Relaxed crystal structures

VAl3C3 (P63/mmc), relaxed in r2SCAN:
{"group": "P6_3/mmc", "cell": {"a": 3.294, "c": 16.056}, "sites": [["V", "2a", 0, 0, 0], ["Al", "2c", "1/3", "2/3", 0.25], ["Al", "4f", "1/3", "2/3", 0.6243], ["C", "2d", "1/3", "2/3", 0.75], ["C", "4f", "1/3", "2/3", 0.0826]]}

CrAl4C4 (P21/m), relaxed in PBEsol:
{"group": "P2_1/m", "cell": {"a": 5.753, "b": 3.258, "c": 10.36, "beta": 90.86}, "sites": [["Cr", "2e", 0.2161, 0.25, 0.0104], ["Al", "2e", 0.5769, 0.25, 0.1841], ["Al", "2e", 0.5851, 0.25, 0.592], ["Al", "2e", 0.9098, 0.25, 0.4107], ["Al", "2e", 0.9236, 0.25, 0.802], ["C", "2e", 0.5805, 0.25, 0.3743], ["C", "2e", 0.6028, 0.25, 0.8951], ["C", "2e", 0.9135, 0.25, 0.113], ["C", "2e", 0.9176, 0.25, 0.6175]]}

Y3VAl12C12 (P-3m1), relaxed in r2SCAN:
{"group": "P-3m1", "cell": {"a": 3.391, "c": 33.895}, "sites": [["V", "1a", 0, 0, 0], ["Y", "2c", 0, 0, 0.2443], ["Y", "1b", 0, 0, 0.5], ["C", "2d", "1/3", "2/3", 0.0389], ["Al", "2d", "1/3", "2/3", 0.9424], ["Al", "2d", "1/3", "2/3", 0.1159], ["C", "2d", "1/3", "2/3", 0.8836], ["Al", "2d", "1/3", "2/3", 0.8244], ["C", "2d", "1/3", "2/3", 0.1965], ["C", "2d", "1/3", "2/3", 0.7079], ["Al", "2d", "1/3", "2/3", 0.3129], ["Al", "2d", "1/3", "2/3", 0.6279], ["C", "2d", "1/3", "2/3", 0.3721], ["Al", "2d", "1/3", "2/3", 0.4313], ["C", "2d", "1/3", "2/3", 0.5478]]}

V2Al5C5 (P63/mmc), relaxed in r2SCAN:
{"group": "P6_3/mmc", "cell": {"a": 3.319, "c": 27.195}, "sites": [["V", "4e", 0, 0, 0.1037], ["C", "4f", "1/3", "2/3", 0.5481], ["Al", "4f", "1/3", "2/3", 0.0325], ["C", "4f", "1/3", "2/3", 0.1511], ["Al", "4f", "1/3", "2/3", 0.676], ["Al", "2c", "1/3", "2/3", 0.25], ["C", "2d", "1/3", "2/3", 0.75]]}

YMn2Al2C (P4/mmm), no spin, relaxed in r2SCAN:
{"group": "P4/mmm", "cell": {"a": 3.903, "c": 5.483}, "sites": [["Y", "1a", 0, 0, 0], ["Mn", "2e", 0, 0.5, 0.5], ["Al", "2h", 0.5, 0.5, 0.2369], ["C", "1b", 0, 0, 0.5]]}

YFe2Al2C (P4/mmm), relaxed in PBEsol:
{"group": "P4/mmm", "cell": {"a": 3.816, "c": 5.503}, "sites": [["Y", "1a", 0, 0, 0], ["Fe", "2e", 0, 0.5, 0.5], ["Al", "2h", 0.5, 0.5, 0.2354], ["C", "1b", 0, 0, 0.5]]}

Mn20Al3C6 (Fm-3m), relaxed in r2SCAN:
{"group": "Fm-3m", "cell": {"a": 10.755}, "sites": [["Al", "4a", 0, 0, 0], ["Al", "8c", 0.25, 0.25, 0.25], ["Mn", "32f", 0.3848, 0.3848, 0.3848], ["Mn", "48h", 0, 0.1705, 0.1705], ["C", "24e", 0.2868, 0, 0]]}

CrMnAlC (Pmma), relaxed in r2SCAN:
{"group": "Pmma", "cell": {"a": 12.88, "b": 2.874, "c": 4.895}, "sites": [["Mn", "4i", 0.089, 0, 0.345], ["Cr", "4j", 0.085, 0.5, 0.8353], ["C", "2a", 0, 0, 0], ["C", "2d", 0, 0.5, 0.5], ["Al", "2e", 0.25, 0, 0.6833], ["Al", "2f", 0.25, 0.5, 0.1748]]}

Fe3AlC (Pm-3m), relaxed in PBEsol:
{"group": "Pm-3m", "cell": {"a": 3.693}, "sites": [["Al", "1a", 0, 0, 0], ["C", "1b", 0.5, 0.5, 0.5], ["Fe", "3c", 0, 0.5, 0.5]]}

Fe6Al2C (Fm-3m), relaxed in PBEsol:
{"group": "Fm-3m", "cell": {"a": 7.268}, "sites": [["C", "4a", 0, 0, 0], ["Al", "8c", 0.25, 0.25, 0.25], ["Fe", "24e", 0.2604, 0, 0]]}

Fe6Al2C (I4/mmm), relaxed in r2SCAN:
{"group": "I4/mmm", "cell": {"a": 5.63, "c": 6.479}, "sites": [["Fe", "4e", 0, 0, 0.2919], ["Fe", "8h", 0.2427, 0.2427, 0], ["Al", "4d", 0, 0.5, 0.25], ["C", "2a", 0, 0, 0]]}

Fe6ZnAlC2 (R-3m), relaxed in r2SCAN:
{"group": "R-3m", "cell": {"a": 5.299, "c": 13.871}, "sites": [["Al", "3a", 0, 0, 0], ["Zn", "3b", 0, 0, 0.5], ["C", "6c", 0, 0, 0.2494], ["Fe", "9e", 0.5, 0, 0], ["Fe", "9d", 0.5, 0, 0.5]]}
